Relaxed point defects in Y3IrSn2 (Pnma)

Each is one defect in a periodic cell, named by the atoms that it adds and removes. Nearby atoms may have rearranged, and its site needn't be the most stable one. Unless it was free, the lattice is the bulk crystal's, which may come from another functional.

One Ir vacancy (Ir11Sn24Y36, net moment 2.2 μB), relaxed in r2SCAN:
71
Lattice="0 0 11.6675 12.3089 0 11.6675 0 13.1262 23.3351" pbc="T T T"
Sn 3.777 1.094 5.767
Sn 0.035 1.094 8.039
Y 2.943 1.094 9.265
Sn 6.179 1.094 9.465
Sn 9.994 1.094 11.646
Sn 2.304 3.275 11.663
Y 4.663 1.094 12.234
Y 0.619 1.094 13.138
Ir 7.713 1.094 13.179
Y 0.67 5.443 13.236
Sn 6.133 3.295 13.909
Y 3.235 3.307 15.102
Sn 0.024 3.205 15.283
Y 6.786 1.094 15.965
Ir 1.556 5.444 16.012
Y 10.76 1.094 16.984
Sn 8.443 3.283 17.507
Sn 3.854 5.476 17.509
Y 1.48 7.657 18.041
Y 1.473 3.326 18.084
Y 5.462 3.246 19.029
Ir 10.746 3.278 19.002
Y 5.497 7.657 19.046
Sn 0.021 5.476 19.743
Sn 0.021 9.838 19.743
Y 9.118 1.094 19.94
Y 9.118 5.479 19.903
Y 2.956 5.48 20.924
Y 2.956 9.834 20.924
Sn 6.182 5.459 21.09
Ir 4.59 3.28 21.82
Y 11.65 3.279 21.783
Ir 4.602 7.657 21.832
Y 7.615 3.287 22.81
Y 7.618 7.657 22.795
Sn 10.006 5.47 23.333
Sn 2.301 7.657 23.349
Y 4.675 5.465 23.87
Y 4.675 9.849 23.87
Ir 7.724 5.465 24.846
Ir 7.724 9.849 24.846
Y 0.67 9.871 24.904
Sn 6.13 7.657 25.555
Y 9.364 3.273 25.745
Y 9.354 7.657 25.743
Y 3.193 7.657 26.756
Y 3.235 12.007 26.77
Sn 12.294 7.657 26.951
Sn 0.024 12.109 26.951
Y 6.808 5.478 27.627
Y 6.808 9.836 27.627
Ir 1.556 9.87 27.68
Y 10.86 5.444 28.617
Y 10.86 9.87 28.617
Sn 8.484 7.657 29.147
Sn 3.854 9.838 29.176
Y 1.473 11.987 29.752
Ir 10.767 7.657 30.658
Y 5.462 12.068 30.697
Y 9.118 9.834 31.57
Sn 6.182 9.855 32.758
Y 11.649 7.657 33.468
Ir 4.59 12.034 33.487
Y 11.65 12.035 33.451
Y 7.615 12.027 34.477
Sn 10.006 9.844 35
Sn 2.304 12.039 34.998
Sn 6.133 12.019 37.244
Y 9.364 12.041 37.413
Sn 8.443 12.031 40.842
Ir 10.746 12.036 42.337
